Relaxed surfaces of Sc3ZnN (Pm-3m)

Miller indices refer to the conventional cell with roughly a = 4.4 Å. A slab's termination, or an adsorbate's site, needn't be the most stable one. Unless it was free, the lattice is the bulk crystal's, which may come from another functional.

A (100) slab (4 N, 12 Sc and 4 Zn atoms), relaxed in PBEsol with the first 10 atoms held:
20
Lattice="4.353 0 0 0 4.353 0 0 0 30.1356" pbc="T T F"
Zn 0 0 11.803
Sc 2.177 2.177 11.803
Sc 2.177 0 13.98
Sc 0 2.177 13.98
N 2.177 2.177 13.98
Zn 0 0 16.156
Sc 2.177 2.177 16.156
Sc 2.177 0 18.333
Sc 0 2.177 18.333
N 2.177 2.177 18.333
Sc 2.177 2.177 7.535
Zn 0 0 7.842
N 2.177 2.177 9.625
Sc 2.177 0 9.674
Sc 0 2.177 9.674
Zn 0 0 20.529
Sc 2.177 2.177 20.514
Sc 2.177 0 22.683
Sc 0 2.177 22.683
N 2.177 2.177 22.663

A (110) slab (5 N, 15 Sc and 5 Zn atoms), relaxed in PBEsol:
25
Lattice="4.353 0 0 0 6.1561 0 0 0 30.2902" pbc="T T F"
Sc 2.177 1.921 7.904
N 2.177 0.117 8.952
Sc 0 6.094 8.956
Zn 0 2.857 9.245
Sc 2.177 4.442 10.315
Sc 2.177 1.33 10.747
Sc 0 3.102 12.072
N 2.177 3.077 12.07
Zn 0 6.124 12.085
Sc 2.177 4.681 13.547
Sc 2.177 1.618 13.678
N 2.177 0.014 15.145
Zn 0 3.115 15.145
Sc 0 6.15 15.145
Sc 2.177 1.618 16.612
Sc 2.177 4.681 16.743
Sc 0 3.102 18.218
N 2.177 3.077 18.221
Zn 0 6.124 18.206
Sc 2.177 1.33 19.543
Sc 2.177 4.442 19.975
Zn 0 2.857 21.046
N 2.177 0.117 21.338
Sc 0 6.094 21.334
Sc 2.177 1.921 22.386

A (310) slab (8 N, 24 Sc and 8 Zn atoms), relaxed in PBEsol with the first 15 atoms held:
40
Lattice="4.353 0 0 0 13.7655 0 0 0 25.2241" pbc="T T F"
Zn 0 1.377 10.891
Sc 0 8.259 10.891
N 2.177 8.259 10.891
Sc 2.177 6.194 11.58
Sc 2.177 13.077 11.58
Sc 0 4.13 12.268
N 2.177 4.13 12.268
Zn 0 11.012 12.268
Sc 2.177 2.065 12.956
Sc 2.177 8.948 12.956
Sc 0 0 13.644
N 2.177 0 13.644
Zn 0 6.883 13.644
Sc 2.177 4.818 14.333
Sc 2.177 11.701 14.333
Sc 2.177 4.763 7.622
Sc 2.177 11.47 7.589
N 2.177 2.798 8.142
Sc 0 2.722 8.224
Zn 0 9.804 8.533
Sc 2.177 0.72 8.826
Sc 2.177 7.762 8.835
Zn 0 5.502 9.468
N 2.177 12.412 9.465
Sc 0 12.431 9.556
Sc 2.177 3.397 10.248
Sc 2.177 10.37 10.324
Zn 0 2.756 15.02
Sc 0 9.657 14.99
N 2.177 9.651 15.036
Sc 2.177 0.554 15.79
Sc 2.177 7.572 15.783
Zn 0 12.305 16.136
Sc 0 5.528 16.43
N 2.177 5.455 16.362
Sc 2.177 3.39 17.02
Sc 2.177 10.468 17.007
Zn 0 8.547 17.434
Sc 0 1.239 17.734
N 2.177 1.445 17.669

A (210) slab (12 N, 36 Sc and 12 Zn atoms), relaxed in PBEsol:
60
Lattice="8.706 0 0 0 9.7336 0 0 0 26.5804" pbc="T T F"
Sc 2.017 1.057 7.751
Zn 0.037 5.698 7.767
Sc 8.603 8.651 8.327
N 2.202 8.916 8.423
Sc 2.487 4.029 8.5
Sc 6.367 3.666 8.582
N 6.514 8.692 8.591
Sc 4.449 9.061 8.562
Sc 2.28 6.905 9.335
Sc 6.392 6.801 9.399
Zn 0.075 2.021 9.505
Zn 4.222 2.019 9.502
Sc 0 4.825 10.19
Sc 6.741 0.169 10.276
N 6.484 4.807 10.347
N 2.206 4.913 10.363
Sc 1.996 9.681 10.466
Sc 4.35 4.895 10.691
Zn 4.334 7.798 11.302
Zn 8.684 7.8 11.29
Sc 2.118 2.956 11.391
Sc 6.591 2.956 11.486
Sc 4.365 0.909 12.143
N 6.542 0.97 12.329
Sc 6.749 5.823 12.301
Sc 1.96 5.936 12.259
N 2.181 0.982 12.357
Sc 0.009 1.03 12.556
Sc 6.556 8.72 13.174
Zn 0.02 3.914 13.253
Zn 4.373 3.872 13.328
Sc 2.203 8.8 13.406
Sc 4.362 6.757 14.024
N 6.534 6.805 14.224
Sc 6.313 1.851 14.322
Sc 2.396 1.964 14.279
N 2.189 6.817 14.251
Sc 0.012 6.878 14.437
Sc 2.238 4.831 15.095
Sc 6.471 4.831 15.189
Zn 4.331 9.72 15.291
Zn 8.687 9.723 15.278
Sc 8.703 2.892 15.889
Sc 6.349 7.839 16.114
N 6.559 2.874 16.217
N 2.131 2.98 16.233
Sc 2.388 7.618 16.305
Sc 4.353 2.962 16.391
Zn 4.428 5.766 17.075
Zn 8.575 5.768 17.079
Sc 6.633 0.882 17.245
Sc 2.039 0.986 17.181
Sc 2.014 4.121 17.998
Sc 0.096 8.46 18.018
N 2.161 8.829 17.99
Sc 6.84 3.758 18.081
N 6.555 8.605 18.158
Sc 4.25 8.869 18.253
Zn 4.39 2.089 18.813
Sc 6.37 6.73 18.829
